Relaxed surfaces of Pt3Al2Si4 (P-3m1)

Miller indices refer to the conventional cell with roughly a = 4.1 Å, c = 10.0 Å. A slab's termination, or an adsorbate's site, needn't be the most stable one. Unless it was free, the lattice is the bulk crystal's, which may come from another functional.

A (0001) slab (2 Al, 3 Pt and 4 Si atoms), relaxed in RPBE:
9
Lattice="4.1097 0 0 -2.0548 3.5591 0 0 0 22.8585" pbc="T T F"
Si 0 2.373 7.273
Pt 2.055 1.186 7.976
Si 0 0 8.914
Al 2.055 1.186 10.507
Pt 0 0 11.429
Al 0 2.373 12.351
Si 0 0 13.944
Pt 0 2.373 14.883
Si 2.055 1.186 15.586

A (0001) slab with H added as an adsorbate (6 Al, 1 H, 9 Pt and 12 Si atoms), relaxed in RPBE with the first 18 atoms held:
28
Lattice="0 7.1181 0 -6.1645 3.5591 0 0 0 22.8585" pbc="T T F"
Si -4.11 2.373 6.023
Si 0 2.373 6.023
Si -2.055 5.932 6.023
Pt -2.055 1.186 6.726
Pt -4.11 4.745 6.726
Pt 0 4.745 6.726
Si 0 0 7.664
Si -2.055 3.559 7.664
Si -4.11 7.118 7.664
Al -2.055 1.186 9.257
Al -4.11 4.745 9.257
Al 0 4.745 9.257
Pt 0 0 10.179
Pt -2.055 3.559 10.179
Pt -4.11 7.118 10.179
Al -4.11 2.373 11.101
Al 0 2.373 11.101
Al -2.055 5.932 11.101
Si -6.161 3.561 12.719
Si -2.058 3.561 12.718
Si -4.11 7.114 12.719
Pt -4.109 2.38 13.61
Pt -6.158 5.928 13.609
Pt -2.061 5.928 13.61
Si -2.055 1.186 14.3
Si -4.109 4.745 14.342
Si 0 4.745 14.3
H -4.101 4.741 15.849

A (0001) slab with H added as an adsorbate (6 Al, 1 H, 9 Pt and 12 Si atoms), relaxed in RPBE with the first 18 atoms held:
28
Lattice="0 7.1181 0 -6.1645 3.5591 0 0 0 22.8585" pbc="T T F"
Si -4.11 2.373 6.023
Si 0 2.373 6.023
Si -2.055 5.932 6.023
Pt -2.055 1.186 6.726
Pt -4.11 4.745 6.726
Pt 0 4.745 6.726
Si 0 0 7.664
Si -2.055 3.559 7.664
Si -4.11 7.118 7.664
Al -2.055 1.186 9.257
Al -4.11 4.745 9.257
Al 0 4.745 9.257
Pt 0 0 10.179
Pt -2.055 3.559 10.179
Pt -4.11 7.118 10.179
Al -4.11 2.373 11.101
Al 0 2.373 11.101
Al -2.055 5.932 11.101
Si -0.02 0.026 12.69
Si -2.031 3.545 12.666
Si -4.142 7.123 12.69
Pt -4.132 2.392 13.643
Pt -2.083 5.941 13.643
Pt -0.068 2.412 13.693
Si -0.031 4.803 14.293
Si -2.12 8.303 14.293
Si -4.004 4.684 14.356
H -5.248 5.403 15.147

A (0001) slab with CO added as an adsorbate (6 Al, 1 C, 1 O, 9 Pt and 12 Si atoms), relaxed in RPBE with the first 18 atoms held:
29
Lattice="0 7.1181 0 -6.1645 3.5591 0 0 0 22.8585" pbc="T T F"
Si -4.11 2.373 6.023
Si 0 2.373 6.023
Si -2.055 5.932 6.023
Pt -2.055 1.186 6.726
Pt -4.11 4.745 6.726
Pt 0 4.745 6.726
Si 0 0 7.664
Si -2.055 3.559 7.664
Si -4.11 7.118 7.664
Al -2.055 1.186 9.257
Al -4.11 4.745 9.257
Al 0 4.745 9.257
Pt 0 0 10.179
Pt -2.055 3.559 10.179
Pt -4.11 7.118 10.179
Al -4.11 2.373 11.101
Al 0 2.373 11.101
Al -2.055 5.932 11.101
Si -0.001 0 12.699
Si -2.055 3.559 12.699
Si -4.11 7.118 12.699
Pt -4.111 2.373 13.635
Pt -0.001 2.373 13.635
Pt -2.056 5.932 13.635
Si -2.056 1.187 14.33
Si -4.11 4.745 14.33
Si -0.001 4.745 14.33
O -1.915 1.355 18.715
C -1.729 7.548 19.354

A (0001) slab with CO added as an adsorbate (6 Al, 1 C, 1 O, 9 Pt and 12 Si atoms), relaxed in RPBE with the first 18 atoms held:
29
Lattice="0 7.1181 0 -6.1645 3.5591 0 0 0 22.8585" pbc="T T F"
Si -4.11 2.373 6.023
Si 0 2.373 6.023
Si -2.055 5.932 6.023
Pt -2.055 1.186 6.726
Pt -4.11 4.745 6.726
Pt 0 4.745 6.726
Si 0 0 7.664
Si -2.055 3.559 7.664
Si -4.11 7.118 7.664
Al -2.055 1.186 9.257
Al -4.11 4.745 9.257
Al 0 4.745 9.257
Pt 0 0 10.179
Pt -2.055 3.559 10.179
Pt -4.11 7.118 10.179
Al -4.11 2.373 11.101
Al 0 2.373 11.101
Al -2.055 5.932 11.101
Si -2.03 3.545 12.692
Si -4.11 7.146 12.691
Si -0.024 7.104 12.691
Pt -4.11 2.387 13.653
Pt -6.152 5.924 13.653
Pt -2.068 5.925 13.653
Si -2.055 1.186 14.338
Si 0 4.746 14.338
Si -4.11 4.745 14.43
C -4.122 4.747 16.306
O -4.131 4.748 17.465
